Relaxed structures from a DFT study of the aqueous cleavage of the Si-C bond of Si(CH2SiH3)F2-CH2SiH3 (a cluster model of SiC or SiCO) by water; 3 further explicit waters

They can include metastable forms and fragments. Learned potentials proposed many of the starting structures.

The reactants' complex (2 C, 2 F, 18 H, 4 O and 3 Si atoms, singlet), relaxed in B3LYP-D4 in a continuum of water:
29
pbc="F F F"
F 0.64 1.316 -1.715
Si -0.525 0.225 -1.4
F 0.115 -1.148 -1.988
C -0.707 0.071 0.417
Si -1.259 1.588 1.38
C -2.02 0.649 -2.375
Si -3.503 -0.505 -2.257
O 1.689 -1.975 2.32
O 3.078 0.798 -0.037
O 2.574 -1.903 -0.284
O 2.181 0.724 2.569
H 0.26 -0.261 0.832
H -1.434 -0.737 0.615
H -0.303 2.707 1.189
H -1.342 1.268 2.827
H -2.598 2.032 0.915
H -2.352 1.653 -2.051
H -1.731 0.732 -3.438
H -3.136 -1.872 -2.705
H -4.604 0 -3.114
H -3.985 -0.581 -0.855
H 1.999 -2.051 1.383
H 2.273 -2.557 2.829
H 2.414 1.261 -0.571
H 2.758 0.873 0.896
H 2.781 -0.935 -0.28
H 1.832 -1.991 -0.903
H 2.012 -0.251 2.59
H 2.893 0.871 3.21

The products' complex (2 C, 2 F, 18 H, 4 O and 3 Si atoms, singlet), relaxed in B3LYP-D4 in a continuum of water:
29
pbc="F F F"
F -2.278 0.02 -2.825
Si -1.301 0.518 -1.638
F -2.32 1.284 -0.65
C -0.035 1.648 -2.311
Si 1.309 0.889 -3.388
C 0.536 1.79 1.543
Si -0.42 0.775 2.788
O -1.883 -2.475 0.624
O 1.788 -1.517 0.186
O 0.401 -3.075 1.979
O -0.67 -0.757 -0.887
H 0.456 2.159 -1.464
H -0.553 2.425 -2.901
H 0.708 0.118 -4.506
H 2.159 1.965 -3.956
H 2.162 -0.022 -2.588
H -0.106 2.567 1.098
H 1.393 2.285 2.028
H 0.429 -0.299 3.37
H -1.611 0.133 2.175
H -0.894 1.631 3.91
H -1.117 -2.738 1.2
H -2.504 -2.025 1.218
H 0.921 1.153 0.733
H 2.244 -0.761 0.584
H 0.981 -2.513 1.406
H 0.414 -2.64 2.845
H 0.999 -1.132 -0.255
H -1.207 -1.408 -0.321

An intermediate (2 C, 2 F, 18 H, 4 O and 3 Si atoms, singlet), relaxed in B3LYP-D4 in a continuum of water:
29
pbc="F F F"
F 1.743 1.882 -1.011
Si 0.625 1.127 0.114
F -0.503 0.174 1.12
C 1.841 1.256 1.54
Si 3.011 -0.191 1.682
C -0.702 2.419 -0.201
Si -1.844 2.013 -1.619
O -2.814 -2.247 -1.669
O 0.68 -0.264 -0.903
O -0.415 -2.507 -0.706
O -0.589 -2.363 1.862
H 2.456 2.164 1.425
H 1.296 1.334 2.495
H 3.814 -0.369 0.442
H 2.282 -1.464 1.932
H 3.972 -0.008 2.806
H -1.328 2.543 0.699
H -0.234 3.391 -0.425
H -2.859 3.082 -1.831
H -2.591 0.748 -1.376
H -1.099 1.852 -2.896
H -3.033 -1.3 -1.648
H -2.874 -2.496 -2.606
H -0.506 -2.611 0.306
H 1.263 -0.156 -1.669
H 0.044 -1.571 -0.821
H -1.353 -2.428 -1.093
H 0.24 -2.629 2.291
H -0.523 -1.383 1.761
